Relaxed structures from a DFT study of S on C's site at the Si core of the basal 30° Shockley partial in SiC (P63mc)

They can include metastable forms and reference structures, such as a clean host or a free molecule. Learned potentials proposed many of the starting structures, and made any amorphous part.

The defect in the dipole's cell (C447SSi448), relaxed in r2SCAN:
896
Lattice="19.1785 -20.1684 -0.681 18.2296 20.1684 0.7312 0 0 12.3107" pbc="T T T"
Si 11.868 0.266 0.047
Si 17.143 0.311 0.033
Si 20.815 -2.2 0.135
C 15.393 -0.33 0.089
C 17.273 -17.955 0.184
Si 20.838 -17.333 0.19
C 20.893 -15.441 0.245
C 20.896 -5.353 0.243
Si 19.105 -4.728 0.23
C 19.05 -2.833 0.16
C 24.428 -2.804 0.187
Si 15.49 -2.218 0.194
Si 26.206 -2.151 0.2
C 15.566 -15.431 0.28
Si 19.119 -14.81 0.255
C 19.147 -12.913 0.289
C 24.504 -12.927 0.313
Si 15.598 -12.286 0.324
Si 20.931 -12.29 0.29
C 15.597 -10.4 0.324
C 20.935 -10.397 0.302
Si 17.376 -9.77 0.301
Si 22.716 -9.763 0.323
C 17.364 -7.877 0.284
C 22.707 -7.861 0.317
Si 15.586 -7.257 0.299
Si 20.92 -7.244 0.284
C 15.563 -5.373 0.272
Si 13.783 -4.754 0.312
Si 24.472 -4.7 0.279
C 13.741 -2.862 0.276
Si 10.249 -2.316 0.337
C 13.812 -12.901 0.365
C 10.257 -10.398 0.427
C 26.289 -10.404 0.384
Si 12.041 -9.769 0.375
C 12.032 -7.891 0.356
Si 10.253 -7.281 0.418
Si 26.285 -7.214 0.392
C 10.249 -5.412 0.422
C 26.28 -5.302 0.359
Si 28.071 -9.77 0.45
C 28.067 -7.858 0.476
Si 8.478 -4.782 0.496
Si 29.896 -4.705 0.542
C 8.486 -2.905 0.535
C 31.674 -5.354 0.595
C 29.942 -2.808 0.601
Si 4.997 -2.22 0.649
Si 8.666 0.249 0.591
C 3.22 -2.844 0.664
Si 31.761 -2.203 0.686
C 5.074 -0.327 0.746
C 31.893 -0.313 0.83
Si 3.326 0.314 0.774
Si 35.424 0.323 0.832
Si 30.158 0.311 0.908
C 3.429 2.203 0.87
Si 7.051 2.788 0.936
C 8.848 2.115 0.988
C 30.246 2.211 1.018
Si 33.74 2.846 0.956
C 7.092 4.685 0.994
Si 5.305 5.337 0.962
Si 7.113 7.86 1.04
Si 28.472 2.606 1.133
Si 10.697 5.296 1.122
Si 32.04 5.371 1.063
C 10.69 7.211 1.124
S 28.49 4.798 1.155
C 26.684 7.319 1.241
Si 12.471 7.852 1.206
Si 28.489 7.901 1.174
C 12.464 9.752 1.216
Si 24.919 10.406 1.231
C 24.926 12.284 1.225
Si 12.472 12.92 1.247
C 24.994 2.251 1.322
C 12.496 4.683 1.259
C 23.163 4.752 1.33
Si 16.072 5.349 1.33
Si 21.386 5.37 1.349
Si 26.419 5.502 1.272
C 16.049 7.245 1.285
C 21.376 7.264 1.314
Si 17.823 7.876 1.307
Si 23.142 7.9 1.291
C 17.816 9.765 1.294
C 23.146 9.778 1.27
Si 14.247 10.389 1.262
Si 19.593 10.4 1.295
C 14.253 12.289 1.282
C 19.602 12.293 1.301
Si 17.826 12.915 1.308
Si 23.155 12.912 1.271
C 17.853 14.804 1.338
C 23.173 14.793 1.301
Si 16.081 15.437 1.337
Si 21.408 15.433 1.336
Si 25.07 0.345 1.441
C 14.339 2.19 1.424
C 19.702 2.216 1.432
Si 12.523 2.786 1.355
Si 17.913 2.837 1.43
Si 23.211 2.863 1.38
C 17.859 4.726 1.362
C 16.133 17.331 1.397
Si 17.923 17.965 1.414
C 23.338 -0.299 1.53
Si 19.803 0.32 1.538
C 18.005 19.859 1.491
C 18.057 -0.322 1.577
Si 14.451 0.299 1.602
C 19.936 -17.959 1.714
Si 18.172 -17.328 1.733
C 16.393 -2.845 1.733
C 21.727 -2.823 1.697
Si 18.149 -2.21 1.688
Si 23.498 -2.185 1.692
C 12.662 -0.351 1.695
C 18.225 -15.438 1.788
Si 16.462 -14.806 1.819
Si 21.797 -14.815 1.793
C 21.823 -12.915 1.827
Si 18.26 -12.29 1.833
Si 23.609 -12.294 1.849
C 18.264 -10.4 1.839
Si 20.043 -9.767 1.837
C 14.697 -7.876 1.846
C 20.032 -7.871 1.824
Si 18.25 -7.251 1.816
C 18.226 -5.363 1.781
C 23.58 -5.337 1.82
Si 16.442 -4.737 1.793
Si 21.781 -4.719 1.776
C 27.204 -2.728 1.82
Si 12.828 -2.233 1.808
C 16.478 -12.911 1.854
Si 12.951 -12.255 1.917
C 12.933 -10.387 1.907
C 23.612 -10.396 1.868
Si 14.712 -9.764 1.866
Si 25.395 -9.761 1.913
C 25.388 -7.849 1.92
Si 12.915 -7.263 1.884
Si 23.598 -7.233 1.861
C 12.894 -5.378 1.867
Si 11.114 -4.755 1.944
Si 27.19 -4.661 1.905
Si 9.362 -9.77 1.978
C 9.362 -7.897 1.961
Si 7.587 -7.272 2.024
Si 28.965 -7.227 2.033
C 7.597 -5.399 2.046
C 11.067 -2.831 1.951
C 28.975 -5.322 2.05
Si 5.837 -4.747 2.105
Si 7.664 -2.257 2.117
Si 29.053 -2.174 2.144
Si 32.582 -4.726 2.159
C 5.876 -2.855 2.162
C 32.635 -2.831 2.227
Si 2.348 -2.207 2.214
C 7.827 -0.367 2.194
Si 34.434 -2.202 2.263
C 2.422 -0.313 2.29
Si 0.669 0.321 2.311
Si 6.025 0.289 2.275
C 34.526 -0.308 2.36
Si 32.769 0.326 2.4
Si 27.625 0.503 2.361
C 6.128 2.175 2.442
Si 4.346 2.82 2.426
C 29.275 -0.307 2.453
C 32.856 2.214 2.494
C 4.398 4.713 2.484
Si 9.781 2.727 2.619
Si 31.115 2.851 2.562
C 9.792 4.645 2.625
C 31.157 4.747 2.62
Si 8.002 5.309 2.558
C 8.009 7.221 2.584
C 27.605 2.336 2.737
C 29.388 7.322 2.723
Si 9.792 7.848 2.652
C 9.787 9.754 2.679
Si 11.569 10.391 2.745
Si 25.835 2.902 2.843
C 25.781 4.781 2.835
Si 13.393 5.329 2.8
C 13.373 7.23 2.761
C 24.031 7.283 2.832
Si 15.151 7.865 2.812
Si 25.798 7.924 2.802
C 15.143 9.758 2.808
C 20.483 9.771 2.833
C 25.81 9.787 2.765
Si 16.923 10.394 2.83
Si 22.257 10.406 2.813
C 11.569 12.298 2.772
C 16.931 12.29 2.843
C 22.266 12.292 2.813
Si 15.152 12.914 2.83
Si 20.493 12.917 2.84
C 11.607 2.135 2.896
C 22.349 2.229 2.937
C 15.188 4.713 2.87
C 20.516 4.736 2.902
Si 18.736 5.361 2.895
Si 24.009 5.396 2.868
Si 29.511 5.502 2.938
C 18.715 7.255 2.854
Si 20.485 7.886 2.851
C 15.179 14.805 2.861
C 20.516 14.802 2.87
Si 18.748 15.437 2.887
C 18.795 17.33 2.943
C 26.04 -0.262 3
C 17.035 2.206 2.978
Si 15.236 2.824 2.952
Si 20.57 2.847 2.958
C 15.402 -0.334 3.133
C 20.695 -0.312 3.096
Si 17.148 0.311 3.091
Si 22.441 0.333 3.051
C 19.048 -2.834 3.241
Si 20.812 -2.2 3.215
C 17.278 -17.956 3.263
Si 20.839 -17.333 3.266
C 20.895 -15.442 3.322
Si 19.122 -14.812 3.332
C 15.564 -5.374 3.347
C 20.895 -5.354 3.322
Si 19.104 -4.729 3.309
C 13.742 -2.866 3.333
C 24.442 -2.793 3.264
Si 15.491 -2.221 3.259
Si 26.23 -2.131 3.287
Si 11.791 0.256 3.296
C 15.572 -15.435 3.36
C 13.819 -12.898 3.444
C 19.147 -12.913 3.367
C 24.502 -12.924 3.39
Si 15.6 -12.283 3.402
Si 20.931 -12.29 3.367
C 15.598 -10.398 3.399
C 20.935 -10.398 3.379
Si 17.376 -9.769 3.379
Si 22.716 -9.764 3.401
C 12.033 -7.889 3.434
C 17.364 -7.877 3.36
C 22.706 -7.863 3.395
Si 15.586 -7.258 3.376
Si 20.92 -7.245 3.362
C 26.281 -5.303 3.436
Si 13.784 -4.756 3.384
Si 24.477 -4.694 3.356
C 10.254 -10.379 3.51
C 26.289 -10.404 3.461
Si 12.04 -9.768 3.455
Si 28.071 -9.77 3.528
Si 10.252 -7.283 3.486
Si 26.285 -7.214 3.469
C 10.247 -5.414 3.492
C 28.067 -7.858 3.554
Si 8.475 -4.788 3.585
Si 29.894 -4.707 3.626
C 8.474 -2.916 3.646
Si 10.228 -2.314 3.598
C 31.673 -5.355 3.674
C 3.22 -2.843 3.735
C 29.937 -2.812 3.693
Si 4.999 -2.219 3.718
Si 31.749 -2.192 3.772
C 5.084 -0.326 3.79
Si 3.33 0.314 3.831
Si 8.594 0.264 3.84
C 31.861 -0.298 3.93
Si 35.425 0.323 3.911
C 3.431 2.203 3.944
Si 30.108 0.349 4.002
Si 7.037 2.803 4.021
Si 33.75 2.84 4.034
Si 5.302 5.342 4.04
C 8.813 2.139 4.084
C 30.208 2.243 4.103
C 7.084 4.695 4.073
Si 7.112 7.859 4.117
C 10.218 -0.506 4.16
Si 28.476 2.915 4.245
Si 10.698 5.296 4.196
Si 32.049 5.377 4.164
C 10.69 7.211 4.2
C 12.501 4.688 4.33
C 28.474 4.796 4.278
Si 26.699 5.414 4.338
C 26.705 7.297 4.316
Si 12.471 7.852 4.284
Si 28.479 7.927 4.273
C 12.464 9.752 4.294
C 23.145 9.78 4.348
Si 14.247 10.389 4.34
Si 24.92 10.409 4.313
C 24.927 12.286 4.302
Si 12.472 12.92 4.325
Si 23.155 12.913 4.347
C 24.985 2.256 4.401
Si 12.536 2.796 4.426
C 17.857 4.725 4.441
C 23.158 4.752 4.418
Si 16.07 5.348 4.409
Si 21.385 5.373 4.432
C 16.048 7.245 4.364
C 21.375 7.266 4.393
Si 17.822 7.876 4.385
Si 23.141 7.901 4.373
C 17.815 9.765 4.372
Si 19.593 10.4 4.373
C 14.253 12.289 4.359
C 19.602 12.293 4.379
Si 17.826 12.916 4.387
C 17.852 14.804 4.417
C 23.173 14.794 4.374
Si 16.081 15.438 4.415
Si 21.408 15.434 4.412
Si 25.103 0.361 4.508
C 14.355 2.191 4.496
C 19.699 2.215 4.512
Si 17.91 2.835 4.509
Si 23.212 2.862 4.457
C 16.134 17.332 4.475
Si 17.923 17.965 4.492
C 23.354 -0.292 4.592
Si 19.793 0.319 4.618
C 18.006 19.859 4.57
C 18.039 -0.32 4.658
Si 14.536 0.298 4.664
C 19.94 -17.96 4.793
Si 18.176 -17.329 4.81
C 16.382 -2.842 4.812
C 21.73 -2.821 4.772
Si 18.142 -2.209 4.766
Si 23.502 -2.178 4.765
C 12.847 -0.366 4.751
C 18.228 -15.439 4.867
Si 16.464 -14.804 4.901
Si 21.795 -14.812 4.872
C 16.48 -12.909 4.932
C 21.822 -12.913 4.904
Si 18.261 -12.289 4.911
Si 23.609 -12.294 4.928
C 18.264 -10.4 4.916
C 23.612 -10.396 4.946
Si 14.712 -9.774 4.944
Si 20.043 -9.767 4.915
C 14.706 -7.891 4.924
C 20.031 -7.871 4.902
Si 18.248 -7.251 4.894
Si 23.598 -7.232 4.937
C 12.928 -5.417 4.945
C 18.222 -5.363 4.859
C 23.581 -5.336 4.895
Si 16.437 -4.736 4.872
Si 21.783 -4.718 4.853
C 27.196 -2.735 4.899
Si 12.873 -2.26 4.882
Si 12.933 -12.272 4.995
C 12.931 -10.394 4.985
Si 25.395 -9.761 4.991
C 9.363 -7.885 5.042
C 25.389 -7.849 4.998
Si 12.932 -7.282 4.962
Si 11.154 -4.835 5.018
Si 27.188 -4.662 4.983
C 11.167 -3.007 5.02
Si 9.361 -9.761 5.058
Si 7.586 -7.272 5.103
Si 28.965 -7.228 5.111
C 7.589 -5.402 5.126
C 28.972 -5.325 5.129
Si 5.827 -4.753 5.184
Si 32.583 -4.725 5.235
C 5.843 -2.868 5.242
Si 7.601 -2.249 5.198
Si 29.023 -2.15 5.22
C 32.638 -2.83 5.301
Si 2.355 -2.207 5.291
Si 34.435 -2.201 5.34
C 7.615 -0.357 5.294
C 2.441 -0.313 5.367
C 34.53 -0.307 5.436
Si 0.677 0.319 5.389
Si 5.929 0.305 5.366
C 29.16 -0.263 5.51
Si 32.778 0.331 5.465
C 6.103 2.189 5.522
Si 4.336 2.832 5.506
C 32.854 2.221 5.566
Si 31.106 2.866 5.643
C 4.393 4.721 5.562
Si 8.003 5.31 5.635
Si 9.799 2.74 5.686
C 9.797 4.653 5.702
C 31.135 4.754 5.69
C 8.009 7.222 5.662
Si 9.793 7.848 5.73
C 27.586 2.369 5.782
Si 29.383 5.42 5.787
C 13.372 7.228 5.84
C 29.379 7.299 5.784
C 9.787 9.754 5.757
C 25.813 9.783 5.84
Si 11.569 10.391 5.823
C 11.569 12.298 5.849
C 10.244 -0.515 5.899
Si 25.834 2.927 5.905
C 25.812 4.799 5.889
Si 13.39 5.325 5.881
Si 24.04 5.402 5.936
C 18.715 7.255 5.931
C 24.036 7.286 5.905
Si 15.15 7.865 5.89
Si 20.486 7.886 5.93
Si 25.81 7.908 5.864
C 15.142 9.758 5.885
C 20.482 9.772 5.911
Si 16.922 10.394 5.908
Si 22.257 10.406 5.892
C 16.931 12.29 5.92
C 22.266 12.294 5.891
Si 15.152 12.914 5.908
Si 20.493 12.918 5.918
C 15.179 14.805 5.938
C 20.517 14.803 5.947
C 25.945 -0.288 6.049
C 11.637 2.154 5.956
C 22.352 2.228 6.015
Si 15.232 2.823 6.033
Si 20.571 2.846 6.036
C 15.185 4.712 5.95
C 20.515 4.735 5.98
Si 18.736 5.36 5.973
Si 18.749 15.438 5.964
C 18.799 17.331 6.021
Si 22.452 0.333 6.12
Si 27.588 0.549 6.145
C 17.031 2.206 6.06
C 15.393 -0.33 6.244
C 20.703 -0.312 6.17
Si 11.868 0.266 6.202
Si 17.143 0.311 6.189
C 17.275 -17.955 6.34
Si 20.84 -17.333 6.345
C 19.05 -2.834 6.316
C 24.429 -2.802 6.342
Si 15.49 -2.218 6.35
Si 20.815 -2.2 6.291
C 15.567 -15.432 6.434
C 20.896 -15.442 6.4
Si 19.124 -14.81 6.41
C 19.149 -12.912 6.444
Si 20.932 -12.29 6.445
C 17.363 -7.878 6.44
Si 20.92 -7.244 6.439
C 15.563 -5.374 6.427
C 20.896 -5.353 6.399
Si 19.105 -4.728 6.386
Si 24.472 -4.698 6.435
C 13.741 -2.862 6.432
Si 26.207 -2.141 6.354
C 13.814 -12.905 6.52
C 24.504 -12.927 6.468
Si 15.594 -12.287 6.479
C 15.596 -10.402 6.479
C 20.936 -10.397 6.457
C 26.289 -10.404 6.539
Si 12.039 -9.77 6.531
Si 17.374 -9.771 6.457
Si 22.717 -9.763 6.478
C 12.033 -7.889 6.512
C 22.707 -7.861 6.473
Si 15.585 -7.258 6.454
Si 26.285 -7.213 6.547
C 26.28 -5.301 6.515
Si 13.782 -4.754 6.467
Si 10.249 -2.316 6.492
C 10.256 -10.384 6.584
Si 28.071 -9.77 6.606
C 28.066 -7.858 6.632
Si 10.253 -7.28 6.573
C 10.249 -5.41 6.577
Si 8.478 -4.781 6.652
Si 29.895 -4.701 6.697
C 8.486 -2.905 6.69
Si 8.667 0.249 6.746
C 31.672 -5.352 6.75
C 3.22 -2.844 6.819
C 29.939 -2.803 6.756
Si 4.997 -2.219 6.804
Si 31.754 -2.192 6.842
C 5.075 -0.327 6.902
Si 3.326 0.314 6.929
C 31.881 -0.297 6.987
Si 35.424 0.323 6.987
C 3.43 2.203 7.025
Si 30.143 0.346 7.062
C 8.848 2.115 7.143
Si 7.051 2.788 7.091
Si 33.743 2.847 7.111
C 7.092 4.685 7.149
Si 5.306 5.337 7.117
C 30.205 2.243 7.175
Si 32.034 5.366 7.219
Si 7.113 7.86 7.195
Si 28.485 2.964 7.293
C 28.487 4.825 7.319
Si 10.697 5.296 7.277
C 10.689 7.211 7.279
Si 28.486 7.913 7.33
C 12.495 4.683 7.415
Si 26.705 5.422 7.405
C 16.048 7.245 7.441
C 26.708 7.3 7.393
Si 12.471 7.852 7.362
Si 23.146 7.898 7.446
C 12.464 9.752 7.371
C 17.815 9.765 7.45
C 23.146 9.778 7.425
Si 14.247 10.389 7.418
Si 24.921 10.403 7.387
C 14.252 12.29 7.437
C 24.927 12.283 7.38
Si 12.472 12.922 7.403
Si 23.155 12.912 7.427
C 24.994 2.254 7.477
Si 12.522 2.786 7.51
Si 23.217 2.863 7.534
C 17.857 4.726 7.518
C 23.172 4.752 7.485
Si 16.071 5.349 7.486
Si 21.394 5.371 7.504
C 21.378 7.264 7.47
Si 17.822 7.877 7.463
Si 19.592 10.401 7.45
C 19.602 12.293 7.456
Si 17.825 12.916 7.464
C 17.852 14.804 7.494
C 23.173 14.793 7.456
Si 16.081 15.438 7.492
Si 21.408 15.433 7.492
Si 25.073 0.352 7.597
C 14.339 2.19 7.58
C 19.699 2.214 7.588
Si 17.912 2.837 7.586
C 16.133 17.332 7.552
Si 17.923 17.965 7.569
C 18.005 19.859 7.646
C 18.056 -0.322 7.733
C 23.341 -0.298 7.686
Si 19.802 0.319 7.694
Si 18.148 -2.21 7.843
Si 23.499 -2.183 7.847
Si 14.45 0.299 7.757
C 19.937 -17.959 7.869
Si 18.175 -17.328 7.888
C 18.23 -15.439 7.941
Si 21.798 -14.815 7.949
C 18.225 -5.364 7.936
Si 16.442 -4.738 7.948
Si 21.782 -4.718 7.932
C 16.392 -2.845 7.888
C 21.728 -2.823 7.852
C 12.662 -0.351 7.85
Si 16.467 -14.806 7.968
C 16.481 -12.911 8.007
C 21.824 -12.915 7.982
Si 18.261 -12.29 7.987
Si 23.61 -12.294 8.005
C 18.264 -10.4 7.994
C 23.612 -10.396 8.023
Si 14.708 -9.767 8.021
Si 20.043 -9.767 7.993
C 14.696 -7.878 8.002
C 20.032 -7.871 7.98
Si 12.915 -7.262 8.038
Si 18.25 -7.251 7.971
Si 23.598 -7.231 8.016
C 12.894 -5.377 8.023
C 23.581 -5.335 7.976
C 27.205 -2.722 7.973
Si 12.828 -2.233 7.963
Si 12.934 -12.271 8.066
C 12.931 -10.394 8.061
Si 9.361 -9.765 8.129
Si 25.395 -9.761 8.069
C 9.36 -7.893 8.117
C 25.388 -7.849 8.075
Si 11.114 -4.755 8.1
Si 27.191 -4.657 8.059
C 11.067 -2.831 8.106
Si 7.587 -7.271 8.178
Si 28.965 -7.226 8.188
C 7.597 -5.398 8.201
C 28.975 -5.321 8.204
Si 5.837 -4.747 8.261
Si 32.581 -4.723 8.313
C 5.876 -2.855 8.318
Si 7.664 -2.257 8.272
Si 29.052 -2.162 8.296
C 7.827 -0.367 8.35
C 32.633 -2.827 8.379
Si 2.348 -2.207 8.369
Si 34.433 -2.2 8.418
C 2.422 -0.314 8.445
Si 6.026 0.289 8.431
C 34.524 -0.307 8.515
Si 0.67 0.32 8.466
Si 27.635 0.546 8.498
C 29.274 -0.294 8.606
Si 32.766 0.33 8.553
C 6.128 2.175 8.598
C 32.853 2.217 8.644
Si 4.347 2.82 8.581
C 4.399 4.713 8.64
Si 31.107 2.86 8.707
Si 8.001 5.309 8.713
C 8.009 7.221 8.739
Si 9.78 2.727 8.774
C 9.791 4.645 8.78
C 31.136 4.751 8.759
Si 29.385 5.425 8.825
Si 9.792 7.848 8.808
C 9.787 9.754 8.834
C 27.62 2.367 8.852
C 13.373 7.23 8.916
C 29.38 7.302 8.856
Si 25.812 7.906 8.935
C 25.813 9.78 8.917
Si 11.569 10.391 8.901
C 11.569 12.298 8.927
Si 25.852 2.918 8.987
C 15.187 4.713 9.025
C 25.82 4.793 8.958
Si 13.392 5.329 8.956
Si 18.736 5.361 9.049
Si 24.046 5.396 9.003
C 18.715 7.255 9.008
C 24.039 7.283 8.982
Si 15.151 7.866 8.967
Si 20.486 7.886 9.004
C 15.142 9.758 8.963
C 20.482 9.771 8.987
Si 16.923 10.395 8.986
Si 22.257 10.406 8.967
C 16.931 12.291 8.998
C 22.265 12.292 8.968
Si 15.151 12.915 8.985
Si 20.492 12.917 8.995
C 15.178 14.806 9.016
C 20.516 14.802 9.025
Si 18.748 15.437 9.042
C 11.607 2.135 9.052
C 17.034 2.205 9.134
C 22.348 2.228 9.089
Si 15.236 2.824 9.107
Si 20.569 2.847 9.111
C 20.516 4.735 9.052
C 18.796 17.33 9.098
C 26.054 -0.248 9.152
Si 17.147 0.31 9.246
Si 22.441 0.333 9.205
C 15.402 -0.334 9.288
C 20.696 -0.312 9.251
C 17.28 -17.957 9.416
Si 20.839 -17.333 9.421
C 19.048 -2.834 9.396
C 24.447 -2.788 9.419
Si 15.491 -2.221 9.415
Si 20.812 -2.2 9.37
Si 26.235 -2.12 9.439
C 15.577 -15.435 9.504
C 20.896 -15.442 9.477
Si 19.122 -14.812 9.487
C 19.148 -12.913 9.522
C 24.502 -12.924 9.546
Si 20.931 -12.29 9.522
C 20.935 -10.398 9.534
Si 17.376 -9.769 9.533
C 17.365 -7.877 9.516
Si 15.586 -7.258 9.53
Si 20.92 -7.244 9.517
C 15.564 -5.374 9.502
C 20.896 -5.353 9.477
Si 13.784 -4.756 9.54
Si 19.104 -4.728 9.464
Si 24.479 -4.691 9.511
C 13.742 -2.866 9.489
Si 11.791 0.256 9.451
C 13.822 -12.899 9.594
Si 15.602 -12.283 9.552
C 15.598 -10.398 9.553
C 26.289 -10.404 9.617
Si 12.041 -9.767 9.604
Si 22.716 -9.764 9.556
C 12.034 -7.889 9.588
C 22.706 -7.863 9.55
Si 10.253 -7.282 9.641
Si 26.285 -7.213 9.624
C 10.247 -5.414 9.648
C 26.282 -5.301 9.59
C 10.256 -10.379 9.659
Si 28.071 -9.769 9.683
C 28.067 -7.857 9.708
Si 8.475 -4.788 9.74
C 31.673 -5.354 9.828
Si 29.894 -4.705 9.778
C 8.474 -2.916 9.801
C 29.937 -2.81 9.843
Si 10.228 -2.314 9.753
C 3.22 -2.844 9.891
Si 4.999 -2.219 9.874
Si 31.75 -2.191 9.926
C 5.084 -0.326 9.945
Si 3.33 0.314 9.986
Si 8.593 0.264 9.996
C 31.863 -0.298 10.084
Si 35.427 0.323 10.065
C 3.431 2.203 10.099
Si 30.109 0.348 10.152
C 8.813 2.139 10.24
Si 7.037 2.803 10.176
Si 33.752 2.84 10.182
C 7.084 4.695 10.229
Si 5.302 5.343 10.196
C 10.218 -0.506 10.315
C 30.212 2.241 10.258
Si 32.054 5.377 10.275
Si 7.112 7.86 10.273
Si 28.481 2.919 10.367
C 28.478 4.797 10.36
Si 10.698 5.296 10.352
C 10.69 7.211 10.355
Si 12.471 7.852 10.439
Si 28.482 7.927 10.39
C 12.464 9.752 10.449
C 24.987 2.259 10.547
C 12.501 4.688 10.486
Si 26.706 5.415 10.47
C 16.048 7.244 10.518
C 21.376 7.266 10.546
C 26.709 7.297 10.473
Si 17.822 7.876 10.54
Si 23.143 7.901 10.518
C 17.815 9.765 10.527
C 23.146 9.78 10.501
Si 14.247 10.389 10.495
Si 19.593 10.4 10.528
Si 24.921 10.408 10.459
C 14.253 12.289 10.514
C 19.602 12.293 10.534
C 24.927 12.286 10.456
Si 12.472 12.92 10.48
Si 17.826 12.916 10.542
Si 23.155 12.913 10.502
C 23.173 14.794 10.529
Si 12.536 2.796 10.581
Si 23.213 2.862 10.604
C 17.858 4.725 10.595
C 23.163 4.752 10.553
Si 16.07 5.348 10.563
Si 21.388 5.373 10.577
C 17.853 14.804 10.572
Si 16.081 15.438 10.57
Si 21.408 15.433 10.567
C 16.134 17.332 10.629
Si 17.924 17.965 10.647
C 23.358 -0.291 10.747
Si 25.106 0.364 10.653
C 14.355 2.191 10.652
C 19.699 2.215 10.666
Si 17.91 2.835 10.664
C 18.007 19.859 10.725
C 18.039 -0.32 10.813
Si 14.535 0.298 10.819
Si 19.794 0.319 10.772
C 19.939 -17.96 10.948
C 21.731 -2.821 10.927
Si 18.142 -2.209 10.921
Si 23.503 -2.177 10.919
C 12.847 -0.366 10.907
Si 18.175 -17.33 10.965
C 18.225 -15.439 11.021
Si 21.794 -14.812 11.027
Si 18.249 -7.251 11.049
C 18.222 -5.363 11.014
C 23.582 -5.336 11.049
Si 16.437 -4.736 11.027
Si 21.783 -4.717 11.008
C 16.382 -2.841 10.967
Si 12.873 -2.26 11.037
Si 16.46 -14.804 11.051
C 16.478 -12.909 11.086
C 21.822 -12.913 11.06
Si 12.954 -12.254 11.142
Si 18.261 -12.289 11.066
Si 23.609 -12.294 11.083
C 12.935 -10.386 11.138
C 18.264 -10.4 11.071
C 23.612 -10.396 11.102
Si 14.717 -9.769 11.098
Si 20.043 -9.767 11.07
Si 25.395 -9.761 11.146
C 14.708 -7.889 11.079
C 20.031 -7.871 11.057
Si 12.932 -7.282 11.116
Si 23.599 -7.232 11.092
C 12.928 -5.417 11.1
Si 27.189 -4.663 11.137
C 27.198 -2.736 11.054
Si 9.364 -9.765 11.208
C 9.364 -7.889 11.197
C 25.389 -7.848 11.152
Si 11.154 -4.835 11.174
C 11.167 -3.007 11.176
Si 7.586 -7.274 11.257
Si 28.965 -7.228 11.266
C 7.589 -5.404 11.281
C 28.973 -5.325 11.283
Si 5.827 -4.753 11.339
Si 32.584 -4.728 11.389
C 5.843 -2.869 11.397
Si 2.354 -2.207 11.447
Si 7.601 -2.249 11.354
Si 29.026 -2.16 11.372
C 7.615 -0.357 11.45
C 32.64 -2.834 11.453
Si 34.437 -2.203 11.494
C 2.44 -0.313 11.522
Si 0.677 0.319 11.544
Si 5.929 0.305 11.522
C 34.534 -0.31 11.59
Si 32.784 0.325 11.617
C 29.168 -0.276 11.665
C 6.103 2.189 11.678
C 32.862 2.215 11.717
Si 4.335 2.832 11.661
C 4.392 4.721 11.718
Si 29.538 5.504 11.651
Si 9.799 2.74 11.841
Si 31.119 2.856 11.787
C 31.181 4.744 11.823
Si 8.003 5.31 11.79
C 8.009 7.222 11.817
C 27.569 2.345 11.888
C 9.797 4.652 11.857
C 29.393 7.317 11.916
Si 9.793 7.848 11.885
C 9.787 9.754 11.912
C 25.788 4.793 12.024
Si 13.39 5.325 12.037
C 13.372 7.228 11.995
Si 15.15 7.865 12.045
Si 25.801 7.924 12
C 15.142 9.757 12.04
C 25.812 9.789 11.992
Si 11.569 10.391 11.978
Si 22.257 10.406 12.045
C 11.569 12.298 12.005
C 22.267 12.293 12.045
C 10.244 -0.515 12.054
C 11.637 2.154 12.111
Si 25.823 2.916 12.053
C 15.186 4.712 12.106
C 20.518 4.736 12.13
Si 18.737 5.361 12.126
Si 24.01 5.403 12.076
C 18.716 7.255 12.086
C 24.032 7.287 12.057
Si 20.486 7.885 12.083
C 20.483 9.771 12.065
Si 16.923 10.394 12.063
C 16.931 12.29 12.076
Si 15.152 12.913 12.063
Si 20.493 12.917 12.073
C 15.18 14.804 12.093
C 20.517 14.803 12.103
Si 18.749 15.438 12.12
C 25.942 -0.297 12.205
C 17.032 2.206 12.216
C 22.355 2.229 12.167
Si 15.233 2.823 12.188
Si 20.572 2.847 12.19
C 18.799 17.331 12.176
C 20.704 -0.312 12.324
Si 22.453 0.334 12.273
Si 27.591 0.515 12.28
